Relaxed surfaces of AgNaNb4F24Br4 (P-1)

Miller indices refer to the conventional cell with roughly a = 5.3 Å, b = 12.6 Å, c = 9.6 Å, alpha = 102.0°, beta = 73.0°, gamma = 88.5°. A slab's termination, or an adsorbate's site, needn't be the most stable one. Unless it was free, the lattice is the bulk crystal's, which may come from another functional.

A (021) slab (3 Ag, 12 Br, 72 F, 3 Na and 12 Nb atoms), relaxed in r2SCAN+rVV10 with the first 47 atoms held:
102
Lattice="5.1452 0 0 0.5119 23.6372 0 0 0 28.4493" pbc="T T F"
F 0.469 2.919 11.946
F 3.903 21.841 11.865
F 1.072 10.257 11.966
F 3.285 11.798 12.033
F 3.277 1.549 12.092
F 1.037 7.666 12.089
F 3.22 14.663 12.114
Br 0.761 16.629 12.141
F 0.443 0.134 12.181
F 3.961 9.063 12.159
F 0.864 13.321 12.232
F 1.562 20.62 12.165
Br 3.26 5.399 12.302
F 3.86 19.259 12.335
Nb 2.554 13.165 12.997
Nb 4.886 1.607 13.065
Nb 3.103 20.802 13.302
Nb 0.29 9.244 13.37
F 4.129 3.15 14.033
F 1.981 9.088 14.135
Br 4.729 17.01 14.065
F 1.282 1.789 14.202
Br 2.084 5.78 14.226
F 4.028 13.346 14.208
F 2.401 22.275 14.186
F 4.77 7.746 14.253
F 4.705 10.611 14.334
F 1.808 14.743 14.278
F 4.712 20.86 14.275
F 1.772 12.152 14.401
F 2.375 19.49 14.421
F 4.086 0.568 14.502
Na 2.498 3.121 15.452
Ag 5.326 14.939 15.452
F 0.909 5.673 16.401
F 3.132 10.388 16.483
F 3.736 17.727 16.503
F 0.795 9.018 16.628
F 3.7 15.136 16.625
F 0.803 19.268 16.569
Br 2.912 0.461 16.678
F 3.713 4.453 16.701
F 3.106 7.603 16.718
F 1.479 16.533 16.696
F 0.738 22.133 16.651
Br 0.778 12.869 16.839
F 3.527 20.791 16.768
F 2.177 13.277 7
F 2.214 18.261 7.032
F 0.356 4.652 7.271
F 2.271 2.74 7.433
F 0.552 7.53 7.428
F 3.336 6.284 7.476
F 4.919 14.327 7.498
F 4.584 17.06 7.644
F 3.466 0.514 7.721
Br 3.098 9.739 7.695
F 2.202 15.716 7.945
Br 1.42 21.818 7.937
Nb 4.98 6.058 8.334
Nb 1.267 13.863 8.516
Nb 3.007 17.47 8.525
Nb 2.9 1.862 8.92
F 0.47 12.255 9.022
F 3.811 19.063 9.183
F 4.655 2.158 9.401
F 1.402 6.072 9.437
F 1.407 18.011 9.5
F 4.314 7.549 9.636
F 2.769 13.41 9.58
F 4.18 5.015 9.702
Br 2.059 9.812 9.7
Br 5.187 22.034 9.73
F 1.883 0.604 9.791
F 2.217 3.251 9.948
F 0.726 15.042 9.88
F 3.427 16.547 10.108
Na 5.425 19.338 10.828
Ag 2.665 7.534 10.879
F 0.868 3.102 16.909
Nb 5.21 20.622 17.548
Nb 2.407 9.074 17.598
Nb 5.243 4.671 17.852
Nb 2.968 16.667 17.885
Br 1.699 0.913 18.555
F 4.506 6.128 18.726
F 3.957 9.159 18.744
F 1.73 10.567 18.696
F 4.621 16.532 18.737
F 1.688 4.746 18.831
F 2.307 15.178 18.803
F 1.573 20.793 18.769
F 4.464 22.158 18.821
Br 4.73 12.556 18.863
F 2.205 17.97 18.929
F 4.449 19.568 18.902
F 4.527 3.366 19.005
F 1.577 8.068 19.024
Ag 2.759 22.432 19.856
Na 0.343 9.624 20.15
F 4.356 11.599 20.53
F 1.25 22.917 20.941

A (021) slab (3 Ag, 12 Br, 72 F, 3 Na and 12 Nb atoms), relaxed in r2SCAN+rVV10 with the first 47 atoms held:
102
Lattice="5.1452 0 0 0.5119 23.6372 0 0 0 28.4493" pbc="T T F"
F 0.469 2.919 11.946
F 3.903 21.841 11.865
F 1.072 10.257 11.966
F 3.285 11.798 12.033
F 3.277 1.549 12.092
F 1.037 7.666 12.089
F 3.22 14.663 12.114
Br 0.761 16.629 12.141
F 0.443 0.134 12.181
F 3.961 9.063 12.159
F 0.864 13.321 12.232
F 1.562 20.62 12.165
Br 3.26 5.399 12.302
F 3.86 19.259 12.335
Nb 2.554 13.165 12.997
Nb 4.886 1.607 13.065
Nb 3.103 20.802 13.302
Nb 0.29 9.244 13.37
F 4.129 3.15 14.033
F 1.981 9.088 14.135
Br 4.729 17.01 14.065
F 1.282 1.789 14.202
Br 2.084 5.78 14.226
F 4.028 13.346 14.208
F 2.401 22.275 14.186
F 4.77 7.746 14.253
F 4.705 10.611 14.334
F 1.808 14.743 14.278
F 4.712 20.86 14.275
F 1.772 12.152 14.401
F 2.375 19.49 14.421
F 4.086 0.568 14.502
Na 2.498 3.121 15.452
Ag 5.326 14.939 15.452
F 0.909 5.673 16.401
F 3.132 10.388 16.483
F 3.736 17.727 16.503
F 0.795 9.018 16.628
F 3.7 15.136 16.625
F 0.803 19.268 16.569
Br 2.912 0.461 16.678
F 3.713 4.453 16.701
F 3.106 7.603 16.718
F 1.479 16.533 16.696
F 0.738 22.133 16.651
Br 0.778 12.869 16.839
F 3.527 20.791 16.768
F 2.199 13.354 6.979
F 2.234 18.347 7.045
F 1.741 1.275 7.351
F 3.356 3.215 7.437
F 0.639 4.516 7.358
F 3.402 6.057 7.456
F 0.575 7.339 7.462
F 4.945 14.394 7.519
F 4.595 17.128 7.638
Br 3.104 9.596 7.673
F 2.22 15.783 7.948
Br 1.545 21.585 7.97
Nb 5.017 5.856 8.36
Nb 1.302 13.906 8.513
Nb 3.022 17.528 8.53
Nb 2.691 2.046 8.737
F 0.522 12.29 9.008
F 4.467 1.719 9.18
F 3.829 19.126 9.179
F 1.372 5.981 9.55
F 1.426 18.064 9.512
F 4.287 7.356 9.628
F 2.822 13.47 9.555
F 2.263 0.496 9.695
F 1.781 3.271 9.73
F 4.189 4.764 9.688
Br 2.071 9.762 9.681
Br 5.288 22.11 9.674
F 0.774 15.075 9.894
F 3.467 16.614 10.112
Na 5.412 19.397 10.829
Ag 2.664 7.505 10.883
F 0.868 3.103 16.911
Nb 5.21 20.624 17.548
Nb 2.407 9.073 17.597
Nb 5.243 4.67 17.852
Nb 2.967 16.671 17.886
Br 1.698 0.907 18.556
F 4.507 6.131 18.722
F 3.956 9.165 18.744
F 1.726 10.566 18.696
F 4.619 16.529 18.737
F 1.687 4.751 18.833
F 2.307 15.177 18.798
F 1.573 20.789 18.769
F 4.465 22.152 18.825
Br 4.731 12.551 18.862
F 2.202 17.968 18.934
F 4.449 19.56 18.897
F 4.525 3.369 19.009
F 1.58 8.066 19.025
Ag 2.76 22.428 19.861
Na 0.346 9.612 20.151
F 4.37 11.599 20.532
F 1.253 22.914 20.95

A (021) slab (3 Ag, 12 Br, 72 F, 3 Na and 12 Nb atoms), relaxed in r2SCAN+rVV10 with the first 45 atoms held:
102
Lattice="5.1452 0 0 0.5119 23.6372 0 0 0 28.3477" pbc="T T F"
F 0.469 2.919 11.946
F 3.903 21.841 11.865
F 1.072 10.257 11.966
F 3.285 11.798 12.033
F 3.277 1.549 12.092
F 1.037 7.666 12.089
F 3.22 14.663 12.114
Br 0.761 16.629 12.141
F 0.443 0.134 12.181
F 3.961 9.063 12.159
F 0.864 13.321 12.232
F 1.562 20.62 12.165
Br 3.26 5.399 12.302
F 3.86 19.259 12.335
Nb 2.554 13.165 12.997
Nb 4.886 1.607 13.065
Nb 3.103 20.802 13.302
Nb 0.29 9.244 13.37
F 4.129 3.15 14.033
F 1.981 9.088 14.135
Br 4.729 17.01 14.065
F 1.282 1.789 14.202
Br 2.084 5.78 14.226
F 4.028 13.346 14.208
F 2.401 22.275 14.186
F 4.77 7.746 14.253
F 4.705 10.611 14.334
F 1.808 14.743 14.278
F 4.712 20.86 14.275
F 1.772 12.152 14.401
F 2.375 19.49 14.421
F 4.086 0.568 14.502
Na 2.498 3.121 15.452
Ag 5.326 14.939 15.452
F 0.909 5.673 16.401
F 3.132 10.388 16.483
F 3.736 17.727 16.503
F 0.795 9.018 16.628
F 3.7 15.136 16.625
F 0.803 19.268 16.569
Br 2.912 0.461 16.678
F 3.713 4.453 16.701
F 3.106 7.603 16.718
F 1.479 16.533 16.696
F 0.738 22.133 16.651
F 2.062 2.6 6.324
F 4.05 1.111 6.904
F 3.194 19.977 6.92
F 0.856 4.992 7.076
F 0.861 18.611 7.09
F 5.021 14.53 7.195
F 3.13 17.201 7.468
Br 4.733 22.509 7.481
F 3.305 6.277 7.606
Br 3.003 9.466 7.648
F 3.968 3.82 7.701
F 0.402 7.43 7.71
Nb 2.77 2.275 8.008
Nb 2.398 18.781 8.14
F 1.751 0.726 8.263
Nb 4.93 5.765 8.356
F 1.024 12.583 8.688
F 1.612 3.287 9.04
Nb 5.179 14.169 8.979
F 1.555 20.292 9.035
F 3.912 19.086 9.304
F 3.977 1.782 9.361
F 1.255 5.964 9.587
F 4.249 15.669 9.557
F 1.581 17.793 9.601
Br 2.006 9.686 9.662
F 3.847 13.096 9.674
Br 4.334 22.381 9.67
F 4.228 7.42 9.76
F 1.535 14.833 9.824
F 4.134 4.921 9.882
Na 5.503 19.38 10.792
Ag 2.616 7.465 10.888
F 3.457 20.886 16.695
F 0.826 3.117 16.868
Br 0.709 12.955 16.886
Nb 5.109 20.607 17.508
Nb 2.406 9.075 17.596
Nb 0.107 4.658 17.839
Nb 2.964 16.669 17.892
F 4.55 6.148 18.7
F 3.952 9.182 18.747
F 1.708 10.576 18.677
F 4.617 16.51 18.737
F 4.339 19.429 18.737
F 1.558 20.547 18.714
Br 2.321 1.258 18.791
F 1.703 4.691 18.824
F 2.319 15.153 18.778
Br 4.685 12.586 18.923
F 4.608 22.005 18.884
F 4.51 3.409 19.045
F 1.588 8.075 19.035
F 2.158 17.895 18.986
Ag 2.257 22.506 18.953
Na 0.349 9.621 20.141
F 4.351 11.587 20.56

A (021) slab (3 Ag, 12 Br, 72 F, 3 Na and 12 Nb atoms), relaxed in r2SCAN+rVV10 with the first 45 atoms held:
102
Lattice="5.1452 0 0 0.5119 23.6372 0 0 0 28.3477" pbc="T T F"
F 0.469 2.919 11.946
F 3.903 21.841 11.865
F 1.072 10.257 11.966
F 3.285 11.798 12.033
F 3.277 1.549 12.092
F 1.037 7.666 12.089
F 3.22 14.663 12.114
Br 0.761 16.629 12.141
F 0.443 0.134 12.181
F 3.961 9.063 12.159
F 0.864 13.321 12.232
F 1.562 20.62 12.165
Br 3.26 5.399 12.302
F 3.86 19.259 12.335
Nb 2.554 13.165 12.997
Nb 4.886 1.607 13.065
Nb 3.103 20.802 13.302
Nb 0.29 9.244 13.37
F 4.129 3.15 14.033
F 1.981 9.088 14.135
Br 4.729 17.01 14.065
F 1.282 1.789 14.202
Br 2.084 5.78 14.226
F 4.028 13.346 14.208
F 2.401 22.275 14.186
F 4.77 7.746 14.253
F 4.705 10.611 14.334
F 1.808 14.743 14.278
F 4.712 20.86 14.275
F 1.772 12.152 14.401
F 2.375 19.49 14.421
F 4.086 0.568 14.502
Na 2.498 3.121 15.452
Ag 5.326 14.939 15.452
F 0.909 5.673 16.401
F 3.132 10.388 16.483
F 3.736 17.727 16.503
F 0.795 9.018 16.628
F 3.7 15.136 16.625
F 0.803 19.268 16.569
Br 2.912 0.461 16.678
F 3.713 4.453 16.701
F 3.106 7.603 16.718
F 1.479 16.533 16.696
F 0.738 22.133 16.651
F 2.084 2.633 6.323
F 4.083 1.142 6.89
F 3.175 19.885 6.906
F 0.875 4.996 7.086
F 0.84 18.526 7.134
F 5.04 14.544 7.195
F 3.103 17.117 7.506
Br 4.814 22.469 7.471
F 3.314 6.271 7.63
Br 3.006 9.447 7.643
F 4.001 3.825 7.726
F 0.411 7.416 7.735
Nb 2.805 2.255 7.992
F 1.784 0.706 8.233
Nb 2.394 18.719 8.155
Nb 4.939 5.745 8.372
F 1.047 12.576 8.666
F 1.642 3.264 9.029
Nb 5.205 14.162 8.972
F 1.566 20.249 9.033
F 3.918 19.03 9.302
F 3.993 1.766 9.367
F 1.259 5.946 9.609
F 4.282 15.653 9.583
F 1.584 17.761 9.647
Br 2.009 9.676 9.655
F 3.876 13.081 9.663
Br 4.374 22.37 9.652
F 4.235 7.418 9.777
F 1.565 14.811 9.823
F 4.137 4.917 9.909
Na 5.498 19.387 10.788
Ag 2.616 7.463 10.888
F 3.454 20.882 16.69
F 0.825 3.116 16.87
Br 0.709 12.95 16.88
Nb 5.105 20.606 17.507
Nb 2.406 9.074 17.596
Nb 0.108 4.66 17.838
Nb 2.964 16.672 17.893
F 4.551 6.15 18.699
F 3.952 9.184 18.746
F 1.709 10.576 18.678
F 4.615 16.506 18.739
F 4.343 19.417 18.732
F 1.554 20.56 18.713
Br 2.34 1.274 18.791
F 1.704 4.691 18.824
F 2.316 15.153 18.774
Br 4.689 12.581 18.919
F 4.594 21.997 18.878
Ag 2.245 22.527 18.93
F 4.51 3.413 19.047
F 1.59 8.075 19.035
F 2.156 17.896 18.988
Na 0.349 9.618 20.142
F 4.351 11.591 20.559

A (1-10) slab (3 Ag, 12 Br, 72 F, 3 Na and 12 Nb atoms), relaxed in r2SCAN+rVV10 with the first 75 atoms held:
102
Lattice="9.1361 0 0 -1.2028 13.4054 0 0 0 32.6844" pbc="T T F"
Br 0.67 4.405 11.73
F -0.057 7.282 11.698
Ag 1.5 1.982 11.837
F 4.375 10.895 11.756
F 6.361 3.428 11.915
F 6.558 6.475 11.919
Br 1.127 12.966 11.945
F 1.854 10.088 11.977
F 3.997 5.043 12.065
F 3.744 8.28 12.192
F 3.799 2.463 12.343
Nb 7.558 7.764 12.857
Nb 4.977 3.801 13.046
F -0.416 9.073 13.654
F 1.231 1.876 13.832
F 8.299 3.441 13.79
F 6.119 8.244 13.927
Br 0.204 12.251 13.911
F 7.913 0.854 14.02
F 8.287 6.482 14.01
Na 1.648 9.676 14.09
F 5.723 5.093 14.16
F 4.146 12.87 14.17
F 3.269 4.072 14.348
Br 3.093 7.102 14.269
F 6.314 11.108 14.253
F 5.337 2.506 14.389
F 3.712 10.279 14.525
Nb 8.658 2.147 15.134
Nb 4.875 11.589 15.322
F 0.701 3.485 15.836
F -0.447 11.073 15.987
F 0.502 0.905 16.114
Br 2.17 6.387 16.235
F 1.443 9.265 16.203
F 7.275 2.52 16.265
Ag 3 3.965 16.342
F 5.875 12.878 16.26
Br 3.83 1.543 16.45
F 7.861 5.41 16.42
F 8.058 8.458 16.424
F 3.353 12.071 16.481
F 5.497 7.025 16.57
F 5.244 10.263 16.697
F 5.299 4.445 16.848
Nb -0.078 9.746 17.362
Nb 6.477 5.783 17.55
F 1.084 11.056 18.159
F 2.73 3.858 18.336
F 0.662 5.424 18.295
Br 2.906 0.828 18.416
F 7.619 10.227 18.431
F 0.277 2.836 18.525
F 0.651 8.465 18.515
Na 3.148 11.659 18.595
F 6.848 1.447 18.675
F 7.223 7.076 18.664
Br 4.593 9.085 18.773
F 7.814 13.091 18.758
F 6.837 4.488 18.894
F 4.769 6.054 18.853
F 5.212 12.262 19.03
Nb 1.022 4.129 19.639
Nb 7.577 0.166 19.827
F 2.201 5.467 20.341
F 1.053 13.055 20.492
F 2.002 2.887 20.619
Br 3.669 8.369 20.74
F 2.943 11.247 20.708
F 8.577 1.455 20.765
F -0.362 4.502 20.77
Ag 4.5 5.947 20.847
F 0.422 10.44 20.929
F 6.056 0.648 20.986
Br 5.33 3.525 20.954
F 4.598 1.838 7.609
F 2.057 3.114 7.564
F 2.138 0.464 7.784
Nb 3.032 1.891 8.563
F 2.647 10.792 9.595
F 3.506 3.308 9.74
F 1.309 1.926 9.833
F 4.802 9.098 9.771
F 3.567 0.706 9.988
F 2.332 8.126 9.994
Br 1.775 5.965 10.48
Nb 3.387 9.622 10.833
F 7.131 9.077 11.582
F 6.647 12.24 21.21
Nb 1.351 11.738 21.859
Na 4.616 12.127 22.129
F 2.282 7.463 22.71
F 2.629 12.953 22.669
Br 4.343 2.755 22.831
F 4.374 5.918 22.87
F -0.032 12.309 22.945
F 2.074 10.462 23.034
F 1.914 4.922 23.173
Nb 2.725 6.305 24.168
F 3.853 7.654 24.805
F 3.574 5.027 25.23
F 1.277 6.683 25.236
